Relaxed structures from a DFT study of Be on Hf's site in HfO2 (P21/c)

They can include metastable forms and reference structures, such as a clean host or a free molecule. Learned potentials proposed many of the starting structures, and made any amorphous part.

A periodic cell (BeHf47O96, charge -1, net moment 1 μB), relaxed in HSE06:
144
Lattice="-4.2489 10.3633 -5.2169 4.2489 10.3633 5.2169 11.0918 -5.1816 -5.2374" pbc="T T T"
Hf 7.724 5.42 -8.899
O 6.077 6.397 -8.092
O 6.455 9.12 -7.849
O 6.659 3.832 -7.725
O 8.481 0.859 -7.04
O 3.352 6.053 -7.034
O 8.506 6.051 -7.043
O 8.438 11.181 -7.03
Hf 5.137 5.048 -6.739
Hf 5.062 10.152 -6.646
Hf 7.304 2.378 -6.322
Hf 2.18 7.546 -6.301
O 9.023 -1.743 -6.053
Be 8.28 7.189 -6.059
O 9.083 8.51 -6.077
O 9.037 3.44 -6.039
O 3.927 3.485 -6.026
O -1.219 8.646 -6.023
O 3.856 8.654 -6.024
O 10.874 -3.923 -5.401
O 10.856 1.246 -5.355
O 10.873 6.415 -5.351
O 5.747 1.248 -5.334
O 0.597 6.434 -5.336
O 0.625 11.625 -5.348
O 10.839 11.599 -5.348
O 5.72 11.701 -5.35
O 5.584 6.342 -5.211
O 6.267 3.893 -5.118
O 1.084 9.113 -5.112
O 6.09 9.237 -5.054
O 8.134 6.822 -4.544
O 8.064 1.694 -4.429
O 2.89 6.927 -4.405
O -2.173 12.072 -4.435
O 2.938 12.082 -4.432
O 8.049 12.072 -4.446
Hf 9.779 -2.482 -4.182
Hf 4.66 2.835 -4.156
Hf 4.697 7.964 -4.179
Hf 9.762 2.813 -4.14
Hf -0.469 7.989 -4.135
Hf 9.78 8.003 -4.115
Hf -0.473 13.161 -4.134
Hf 4.649 13.183 -4.142
Hf 9.753 13.179 -4.137
Hf 6.856 5.433 -3.753
Hf 6.877 0.23 -3.699
Hf 11.973 0.233 -3.742
Hf 1.758 5.407 -3.701
Hf 11.991 5.393 -3.716
Hf 1.777 10.57 -3.702
Hf 6.857 10.585 -3.712
Hf 11.985 10.582 -3.71
Hf 6.871 15.747 -3.695
O 8.677 -0.889 -3.411
O 3.47 4.316 -3.411
O 8.579 4.292 -3.421
O -1.642 9.475 -3.397
O 3.473 9.487 -3.405
O 8.583 9.481 -3.427
O 8.553 14.641 -3.426
O 3.455 14.672 -3.407
O 5.321 1.337 -2.746
O 10.425 1.368 -2.733
O 0.186 6.514 -2.722
O 5.311 6.53 -2.677
O 10.433 6.525 -2.739
O 0.202 11.689 -2.732
O 5.308 11.706 -2.735
O 10.415 11.694 -2.734
O 5.289 16.876 -2.729
O 5.795 -1.334 -2.507
O 0.671 3.842 -2.511
O 5.783 3.859 -2.51
O 10.903 3.871 -2.511
O 0.683 9.021 -2.502
O 5.801 9.031 -2.481
O 10.898 9.038 -2.496
O 0.653 14.207 -2.492
O 5.772 14.215 -2.507
O 7.648 6.113 -1.879
O 2.515 0.874 -1.828
O 7.606 0.872 -1.812
O 2.494 6.043 -1.797
O 12.734 6.047 -1.823
O 2.507 11.24 -1.811
O 7.625 11.243 -1.808
O 2.488 16.42 -1.807
Hf 9.318 4.973 -1.551
Hf 4.218 -0.223 -1.531
Hf -0.896 4.95 -1.523
Hf 4.226 4.976 -1.53
Hf -0.884 10.124 -1.532
Hf 4.225 10.14 -1.541
Hf 9.331 10.156 -1.528
Hf -0.938 15.286 -1.514
Hf 4.208 15.331 -1.529
Hf 1.342 2.379 -1.106
Hf 6.429 2.387 -1.097
Hf 11.549 2.382 -1.109
Hf 1.33 7.557 -1.091
Hf 6.44 7.56 -1.09
Hf 11.547 7.552 -1.105
Hf 1.32 12.729 -1.089
Hf 6.465 12.756 -1.096
Hf 1.303 17.914 -1.078
O 13.28 3.449 -0.836
O 3.056 3.459 -0.81
O 8.129 3.499 -0.802
O 3.047 8.641 -0.801
O 8.167 8.654 -0.802
O 3.034 13.827 -0.805
O 4.87 6.439 -0.099
O 9.971 6.445 -0.134
O 4.889 11.625 -0.13
O 0.255 3.91 0.095
O 5.349 3.928 0.113
O 10.459 3.939 0.093
O 0.249 9.092 0.117
O 5.355 9.107 0.114
O 10.489 9.109 0.116
O 0.237 14.279 0.137
O 5.355 14.295 0.1
O 0.229 19.474 0.119
O 2.065 6.914 0.81
O 7.188 6.888 0.79
O 12.263 6.903 0.778
O 2.077 12.081 0.801
O 7.196 12.091 0.792
O 2.059 17.265 0.802
Hf 3.793 7.987 1.085
Hf 8.908 7.982 1.076
Hf 3.793 13.168 1.072
Hf 5.992 5.4 1.53
Hf 6.018 10.585 1.504
O 2.585 4.305 1.797
O 2.618 9.494 1.8
O 7.73 9.486 1.798
O 2.613 14.672 1.8
O 4.418 6.509 2.504
O 4.453 11.691 2.471
O 4.926 9.023 2.717
Hf 3.362 10.139 3.686

A periodic cell (BeHf47O96), relaxed in HSE06:
144
Lattice="-4.2489 10.3633 -5.2169 4.2489 10.3633 5.2169 11.0918 -5.1816 -5.2374" pbc="T T T"
Be 7.833 4.234 -8.897
O 6.751 3.837 -7.776
O 6.044 6.621 -7.801
O 6.687 9.097 -7.749
O 8.755 6.448 -7.45
O 8.499 0.922 -7.069
O 8.496 11.291 -7.065
O 3.355 6.037 -7.019
Hf 5.126 5.015 -6.792
Hf 5.077 10.146 -6.774
Hf 7.258 7.595 -6.374
Hf 7.298 2.371 -6.303
Hf 2.196 7.558 -6.314
O 9.001 -1.676 -6.019
O 3.911 3.481 -6.011
O 8.952 3.593 -5.989
O -1.196 8.634 -6.017
O 3.902 8.652 -6.009
O 8.978 8.732 -6.011
O 10.832 -3.806 -5.464
O 10.841 1.273 -5.363
O 10.858 6.427 -5.386
O 5.745 11.619 -5.358
O 5.745 1.251 -5.338
O 0.632 6.436 -5.344
O 5.74 6.442 -5.284
O 0.605 11.625 -5.312
O 10.851 11.615 -5.347
O 6.218 3.928 -5.135
O 1.106 9.106 -5.104
O 6.227 9.085 -5.136
O 8.145 6.731 -4.654
O 8.073 1.7 -4.455
O 8.059 12.053 -4.455
O 2.937 6.885 -4.408
O 2.952 12.069 -4.445
Hf 9.764 2.833 -4.151
Hf 9.759 7.97 -4.191
Hf 9.75 13.167 -4.151
Hf 9.839 -2.447 -4.131
Hf 4.651 2.803 -4.149
Hf -0.462 7.965 -4.149
Hf 4.656 7.967 -4.132
Hf 4.66 13.173 -4.148
Hf -0.459 13.171 -4.023
Hf 6.893 0.2 -3.702
Hf 11.987 0.236 -3.724
Hf 1.764 5.394 -3.7
Hf 6.869 5.393 -3.714
Hf 11.992 5.395 -3.72
Hf 1.793 10.576 -3.713
Hf 6.877 10.569 -3.719
Hf 11.973 10.569 -3.717
Hf 6.884 15.766 -3.705
O -2.226 12.075 -3.585
O 8.596 -0.902 -3.414
O 8.557 4.268 -3.377
O -1.753 9.348 -3.361
O 8.55 9.409 -3.396
O 3.483 9.474 -3.41
O 3.467 14.655 -3.411
O 8.593 14.652 -3.394
O 3.432 4.243 -3.344
O 10.425 6.516 -2.76
O 5.321 11.684 -2.75
O 5.306 1.329 -2.723
O 10.42 1.363 -2.744
O 0.212 6.513 -2.734
O 5.285 6.482 -2.702
O 0.276 11.679 -2.719
O 10.407 11.693 -2.734
O 5.313 16.876 -2.74
O 5.783 -1.333 -2.498
O 0.643 3.839 -2.518
O 5.773 3.848 -2.499
O 10.903 3.869 -2.517
O 0.633 9.043 -2.509
O 5.792 9.01 -2.511
O 10.896 9.034 -2.512
O 0.664 14.202 -2.487
O 5.786 14.202 -2.512
O 7.661 6.134 -1.894
O 2.467 0.878 -1.752
O 7.625 0.889 -1.831
O 2.482 6.007 -1.774
O 12.741 6.07 -1.842
O 2.544 11.239 -1.819
O 7.634 11.246 -1.846
O 2.517 16.422 -1.831
Hf -0.896 10.139 -1.595
Hf 4.205 -0.204 -1.514
Hf 4.183 4.913 -1.481
Hf -0.921 4.975 -1.514
Hf 9.336 4.978 -1.541
Hf 4.238 10.147 -1.532
Hf 9.329 10.129 -1.536
Hf 4.228 15.33 -1.542
Hf -0.91 15.355 -1.515
Hf 1.219 2.402 -1.175
Hf 6.432 2.377 -1.091
Hf 11.553 2.387 -1.11
Hf 6.428 7.545 -1.091
Hf 1.331 7.56 -1.085
Hf 11.573 7.564 -1.099
Hf 1.34 12.719 -1.089
Hf 6.465 12.743 -1.101
Hf 1.33 17.92 -1.094
O 8.136 3.5 -0.794
O 13.282 3.496 -0.794
O 3.047 8.645 -0.813
O 8.127 8.673 -0.775
O 3.04 13.838 -0.81
O 2.97 3.351 -0.662
O 4.866 6.426 -0.113
O 9.995 6.447 -0.129
O 4.893 11.623 -0.14
O 0.27 3.937 0.102
O 5.339 3.918 0.116
O 10.473 3.928 0.098
O 0.237 9.105 0.093
O 5.351 9.103 0.121
O 10.461 9.101 0.105
O 0.234 14.269 0.116
O 5.358 14.292 0.104
O 0.296 19.426 0.185
O 2.058 6.938 0.794
O 7.199 6.87 0.77
O 12.326 6.875 0.776
O 2.077 12.072 0.781
O 7.198 12.061 0.791
O 2.083 17.221 0.771
Hf 3.777 13.177 1.049
Hf 3.777 8.003 1.096
Hf 8.899 7.994 1.079
Hf 6.009 5.401 1.516
Hf 6.01 10.573 1.52
O 2.654 4.399 1.798
O 2.618 9.502 1.823
O 7.711 9.483 1.83
O 2.597 14.664 1.813
O 4.444 11.7 2.435
O 4.459 6.537 2.495
O 4.915 9.05 2.748
Hf 3.375 10.186 3.739

A periodic cell (BeHf47O96, charge -1, net moment 1 μB), relaxed in HSE06:
144
Lattice="-4.2489 10.3633 -5.2169 4.2489 10.3633 5.2169 11.0918 -5.1816 -5.2374" pbc="T T T"
Be 7.834 4.271 -8.89
O 6.749 3.817 -7.786
O 5.993 6.622 -7.821
O 6.697 9.065 -7.734
O 8.488 0.884 -7.056
O 8.511 11.267 -7.068
O 3.344 6.012 -7.007
O 8.509 6.131 -6.952
Hf 5.15 5.016 -6.8
Hf 5.099 10.127 -6.764
Hf 7.311 2.363 -6.304
Hf 2.203 7.546 -6.311
Hf 7.293 7.527 -6.346
O 8.989 -1.676 -6.024
O 3.933 3.459 -6.036
O 9.013 3.463 -6.009
O -1.193 8.632 -6.029
O 3.906 8.638 -6.024
O 9.006 8.69 -6.006
O 10.761 -3.794 -5.481
O 10.85 1.254 -5.352
O 5.747 11.63 -5.358
O 10.848 11.611 -5.352
O 5.747 1.252 -5.338
O 0.627 6.433 -5.338
O 5.732 6.425 -5.283
O 10.859 6.443 -5.345
O 0.616 11.628 -5.336
O 6.243 3.929 -5.143
O 1.104 9.114 -5.115
O 6.198 9.12 -5.109
O -2.108 11.987 -4.464
O 8.061 1.707 -4.424
O 2.927 6.913 -4.413
O 8.025 6.932 -4.384
O 2.93 12.085 -4.43
O 8.05 12.074 -4.445
Hf 4.662 2.816 -4.16
Hf 9.751 7.986 -4.153
Hf 4.656 13.165 -4.152
Hf 9.758 13.169 -4.153
Hf 9.818 -2.452 -4.128
Hf 9.773 2.819 -4.147
Hf -0.46 7.984 -4.135
Hf 4.659 7.985 -4.138
Hf -0.395 13.209 -4.139
Hf 6.899 0.196 -3.7
Hf 11.98 0.214 -3.72
Hf 1.759 5.405 -3.699
Hf 6.872 5.406 -3.701
Hf 11.987 5.396 -3.72
Hf 1.757 10.573 -3.694
Hf 6.871 10.576 -3.714
Hf 11.981 10.571 -3.716
Hf 6.881 15.757 -3.697
O 8.605 -0.893 -3.415
O 3.474 4.313 -3.418
O 8.595 4.317 -3.419
O -1.751 9.369 -3.381
O 3.475 9.494 -3.413
O 8.588 9.499 -3.413
O 3.484 14.678 -3.429
O 8.598 14.66 -3.411
O 5.32 1.331 -2.732
O 10.431 1.342 -2.74
O 0.192 6.519 -2.726
O 5.302 6.522 -2.71
O 10.417 6.513 -2.736
O 0.199 11.712 -2.733
O 5.31 11.695 -2.746
O 10.412 11.691 -2.735
O 5.308 16.876 -2.734
O 5.79 -1.342 -2.505
O 0.663 3.849 -2.508
O 5.785 3.847 -2.514
O 10.908 3.852 -2.508
O 0.644 9.044 -2.528
O 5.787 9.03 -2.497
O 10.895 9.027 -2.514
O 0.684 14.224 -2.503
O 5.784 14.202 -2.51
O 2.506 0.881 -1.777
O 7.627 0.863 -1.815
O 7.609 6.045 -1.797
O 2.498 6.066 -1.815
O 12.727 6.059 -1.835
O 2.509 11.241 -1.817
O 7.616 11.236 -1.819
O 2.512 16.42 -1.819
Hf -1.001 10.188 -1.566
Hf 4.223 -0.218 -1.528
Hf -0.906 4.956 -1.514
Hf 4.207 4.969 -1.533
Hf 9.34 4.975 -1.535
Hf 9.333 10.147 -1.537
Hf 4.223 10.154 -1.531
Hf -0.9 15.32 -1.515
Hf 4.225 15.327 -1.535
Hf 1.278 2.375 -1.111
Hf 6.452 2.368 -1.11
Hf 11.566 2.379 -1.11
Hf 1.308 7.58 -1.093
Hf 6.436 7.556 -1.089
Hf 11.567 7.562 -1.094
Hf 1.319 12.728 -1.084
Hf 6.467 12.752 -1.097
Hf 1.326 17.923 -1.089
O 3.042 3.477 -0.789
O 8.167 3.455 -0.824
O 13.293 3.483 -0.804
O 8.152 8.649 -0.806
O 3.037 8.657 -0.804
O 3.043 13.829 -0.814
O 4.874 6.438 -0.112
O 9.981 6.443 -0.122
O 4.891 11.624 -0.136
O 0.272 3.922 0.114
O 5.378 3.934 0.101
O 10.475 3.929 0.1
O 0.243 9.101 0.117
O 5.349 9.109 0.119
O 10.464 9.106 0.102
O 0.251 14.284 0.109
O 5.359 14.291 0.102
O 0.297 19.44 0.182
O 2.077 6.895 0.787
O 7.185 6.916 0.8
O 12.291 6.891 0.788
O 2.085 12.073 0.787
O 7.192 12.086 0.802
O 2.076 17.235 0.782
Hf 3.772 8.001 1.094
Hf 8.911 7.99 1.076
Hf 3.79 13.173 1.065
Hf 6.02 5.417 1.519
Hf 6.013 10.579 1.515
O 2.592 4.251 1.816
O 2.617 9.502 1.82
O 7.729 9.498 1.807
O 2.606 14.662 1.807
O 4.447 6.525 2.49
O 4.464 11.696 2.451
O 4.923 9.046 2.745
Hf 3.374 10.194 3.737

A periodic cell (BeHf47O96), relaxed in HSE06:
144
Lattice="-4.2489 10.3633 -5.2169 4.2489 10.3633 5.2169 11.0918 -5.1816 -5.2374" pbc="T T T"
Hf 7.763 5.383 -8.9
O 6.111 6.37 -8.111
O 6.175 9.142 -7.933
O 6.665 3.815 -7.727
O 8.484 0.855 -7.044
O 8.516 6.029 -7.041
O 3.366 6.065 -7.04
O 8.408 11.147 -7.019
Hf 5.146 5.05 -6.746
Hf 5.031 10.251 -6.556
Hf 7.307 2.369 -6.323
Hf 2.189 7.554 -6.304
O 9.018 -1.751 -6.06
Be 8.292 7.164 -6.055
O 9.076 8.495 -6.077
O 3.86 8.685 -6.058
O 9.03 3.427 -6.024
O 3.915 3.503 -6.037
O -1.226 8.641 -6.021
O 10.904 -3.956 -5.439
O 10.856 1.235 -5.345
O 5.707 1.27 -5.328
O 0.601 6.438 -5.335
O 10.875 6.405 -5.347
O 0.627 11.622 -5.35
O 10.833 11.59 -5.344
O 5.718 11.737 -5.317
O 5.593 6.349 -5.223
O 6.265 3.892 -5.121
O 1.081 9.108 -5.113
O 6.087 9.264 -5.048
O 8.142 6.806 -4.54
O 2.951 12.066 -4.45
O 8.064 1.621 -4.433
O 2.896 6.938 -4.417
O -2.17 12.059 -4.444
O 8.05 12.08 -4.438
Hf 9.833 -2.621 -4.29
Hf 4.625 2.879 -4.169
Hf 4.704 7.965 -4.186
Hf 9.751 2.799 -4.13
Hf -0.464 7.972 -4.136
Hf 9.778 7.998 -4.116
Hf -0.478 13.155 -4.128
Hf 4.641 13.202 -4.126
Hf 9.76 13.173 -4.134
Hf 6.855 5.431 -3.753
Hf 11.975 0.242 -3.745
Hf 6.717 0.305 -3.713
Hf 1.749 5.418 -3.705
Hf 11.987 5.389 -3.715
Hf 1.776 10.566 -3.702
Hf 6.862 10.595 -3.692
Hf 11.989 10.574 -3.71
Hf 6.869 15.748 -3.687
O 9.185 -0.801 -3.417
O 3.462 4.344 -3.414
O 8.564 4.266 -3.41
O -1.629 9.451 -3.384
O 3.48 9.488 -3.415
O 8.581 9.481 -3.425
O 3.447 14.678 -3.4
O 8.564 14.658 -3.444
O 5.267 1.37 -2.754
O 10.429 1.381 -2.696
O 0.181 6.51 -2.717
O 5.312 6.537 -2.683
O 10.431 6.52 -2.738
O 0.199 11.681 -2.731
O 5.307 11.718 -2.726
O 10.415 11.685 -2.726
O 5.292 16.89 -2.722
O 5.813 -1.308 -2.515
O 0.675 3.844 -2.514
O 5.774 3.869 -2.51
O 10.901 3.876 -2.507
O 0.692 9.014 -2.498
O 5.804 9.034 -2.48
O 10.894 9.031 -2.495
O 0.642 14.203 -2.493
O 5.772 14.232 -2.506
O 7.569 0.867 -1.864
O 7.648 6.11 -1.879
O 2.515 0.862 -1.833
O 2.491 6.048 -1.798
O 12.736 6.043 -1.81
O 2.507 11.239 -1.818
O 7.623 11.245 -1.798
O 2.483 16.42 -1.807
Hf 4.2 -0.235 -1.516
Hf -0.894 4.944 -1.52
Hf 4.225 4.99 -1.53
Hf 9.316 4.971 -1.549
Hf -0.873 10.11 -1.519
Hf 4.222 10.138 -1.543
Hf 9.325 10.155 -1.539
Hf -0.947 15.276 -1.51
Hf 4.201 15.336 -1.522
Hf 1.37 2.385 -1.129
Hf 6.416 2.409 -1.084
Hf 11.56 2.397 -1.102
Hf 1.327 7.555 -1.088
Hf 6.444 7.562 -1.094
Hf 11.535 7.553 -1.117
Hf 1.319 12.726 -1.088
Hf 6.451 12.762 -1.097
Hf 1.294 17.904 -1.077
O 13.296 3.431 -0.848
O 3.072 3.455 -0.818
O 8.124 3.498 -0.795
O 3.044 8.637 -0.798
O 8.179 8.644 -0.806
O 3.031 13.826 -0.807
O 4.871 6.44 -0.1
O 9.978 6.452 -0.13
O 4.886 11.622 -0.135
O 0.278 3.882 0.097
O 5.351 3.925 0.118
O 10.456 3.948 0.097
O 0.241 9.079 0.127
O 5.358 9.105 0.109
O 10.502 9.137 0.124
O 0.231 14.271 0.136
O 5.35 14.299 0.099
O 0.234 19.461 0.114
O 2.063 6.898 0.816
O 7.186 6.89 0.793
O 12.251 6.945 0.8
O 2.074 12.076 0.802
O 7.18 12.111 0.792
O 2.06 17.255 0.798
Hf 3.799 7.982 1.08
Hf 8.904 7.976 1.073
Hf 3.791 13.164 1.07
Hf 5.985 5.401 1.534
Hf 6.02 10.585 1.492
O 2.56 4.287 1.802
O 2.613 9.484 1.793
O 7.746 9.496 1.791
O 2.614 14.666 1.803
O 4.405 6.5 2.505
O 4.459 11.687 2.459
O 4.931 9.011 2.703
Hf 3.367 10.116 3.658

A periodic cell (BeHf47O96, charge -2), relaxed in HSE06:
144
Lattice="-4.2489 10.3633 -5.2169 4.2489 10.3633 5.2169 11.0918 -5.1816 -5.2374" pbc="T T T"
Hf 7.706 5.442 -8.897
O 6.057 6.398 -8.085
O 6.58 9.12 -7.859
O 6.658 3.834 -7.725
O 8.485 0.868 -7.049
O 3.343 6.043 -7.031
O 8.504 6.066 -7.045
O 8.465 11.199 -7.021
Hf 5.13 10.087 -6.752
Hf 5.136 5.049 -6.742
Hf 7.299 2.375 -6.321
Hf 2.185 7.552 -6.307
Be 8.263 7.221 -6.076
O 9.112 8.513 -6.075
O 9.019 -1.708 -6.02
O 9.033 3.444 -6.043
O 3.925 3.479 -6.025
O -1.221 8.647 -6.019
O 3.87 8.638 -6.035
O 10.874 -3.913 -5.388
O 5.732 11.681 -5.368
O 10.846 1.235 -5.348
O 5.735 1.254 -5.346
O 0.598 6.436 -5.34
O 10.878 6.414 -5.35
O 0.63 11.62 -5.345
O 10.847 11.602 -5.348
O 5.579 6.335 -5.209
O 6.267 3.893 -5.119
O 1.084 9.112 -5.107
O 6.095 9.223 -5.061
O 8.128 6.834 -4.555
O 8.06 1.695 -4.439
O 2.889 6.929 -4.408
O -2.168 12.078 -4.434
O 2.938 12.083 -4.432
O 8.052 12.071 -4.445
Hf 4.663 2.826 -4.156
Hf 4.699 7.972 -4.192
Hf 4.658 13.173 -4.156
Hf 9.792 -2.381 -4.105
Hf 9.761 2.806 -4.144
Hf -0.47 7.994 -4.131
Hf 9.784 8.001 -4.117
Hf -0.465 13.163 -4.139
Hf 9.752 13.182 -4.137
Hf 6.857 5.435 -3.758
Hf 6.88 0.21 -3.69
Hf 11.949 0.166 -3.7
Hf 1.762 5.41 -3.704
Hf 11.991 5.394 -3.714
Hf 1.778 10.569 -3.701
Hf 6.848 10.579 -3.733
Hf 11.985 10.583 -3.708
Hf 6.883 15.758 -3.704
O 8.502 -0.942 -3.4
O 3.473 4.315 -3.415
O 8.584 4.298 -3.428
O -1.648 9.481 -3.399
O 3.468 9.481 -3.403
O 8.583 9.479 -3.433
O 8.549 14.631 -3.419
O 3.462 14.668 -3.413
O 5.299 1.338 -2.733
O 10.424 1.376 -2.736
O 0.189 6.514 -2.723
O 5.31 6.528 -2.679
O 10.435 6.526 -2.739
O 0.205 11.691 -2.731
O 5.304 11.697 -2.745
O 10.414 11.693 -2.738
O 5.292 16.872 -2.738
O 5.756 -1.34 -2.499
O 0.672 3.841 -2.521
O 5.789 3.855 -2.515
O 10.905 3.874 -2.511
O 0.677 9.02 -2.496
O 5.796 9.03 -2.484
O 10.901 9.04 -2.493
O 0.673 14.205 -2.489
O 5.773 14.204 -2.512
O 7.649 6.116 -1.884
O 2.502 0.867 -1.827
O 7.629 0.881 -1.822
O 2.496 6.039 -1.799
O 12.739 6.062 -1.828
O 2.509 11.24 -1.812
O 7.619 11.239 -1.817
O 2.497 16.423 -1.812
Hf 9.323 4.976 -1.554
Hf 4.211 -0.218 -1.53
Hf -0.892 4.953 -1.525
Hf 4.228 4.967 -1.532
Hf -0.892 10.126 -1.534
Hf 4.224 10.135 -1.543
Hf 9.324 10.151 -1.531
Hf -0.927 15.29 -1.517
Hf 4.217 15.33 -1.537
Hf 1.331 2.378 -1.102
Hf 6.447 2.366 -1.108
Hf 11.549 2.376 -1.111
Hf 1.327 7.543 -1.072
Hf 6.43 7.557 -1.093
Hf 11.565 7.559 -1.081
Hf 1.323 12.729 -1.088
Hf 6.469 12.752 -1.102
Hf 1.307 17.916 -1.079
O 3.06 3.45 -0.817
O 8.134 3.502 -0.808
O 13.276 3.463 -0.827
O 3.04 8.641 -0.8
O 8.144 8.657 -0.806
O 3.038 13.829 -0.807
O 4.864 6.435 -0.101
O 9.971 6.446 -0.137
O 4.887 11.624 -0.135
O 0.267 3.909 0.066
O 5.354 3.927 0.109
O 10.463 3.94 0.089
O 0.244 9.092 0.118
O 5.345 9.103 0.114
O 10.451 9.106 0.104
O 0.252 14.279 0.141
O 5.358 14.296 0.096
O 0.23 19.478 0.124
O 2.056 6.914 0.816
O 7.186 6.88 0.781
O 12.28 6.894 0.78
O 2.082 12.079 0.797
O 7.19 12.088 0.792
O 2.065 17.262 0.801
Hf 3.771 7.978 1.089
Hf 8.899 7.983 1.072
Hf 3.796 13.171 1.068
Hf 5.995 5.394 1.526
Hf 6.008 10.582 1.504
O 2.629 4.323 1.787
O 2.616 9.499 1.806
O 7.711 9.481 1.796
O 2.609 14.665 1.803
O 4.432 6.511 2.505
O 4.446 11.695 2.471
O 4.919 9.026 2.724
Hf 3.363 10.151 3.7
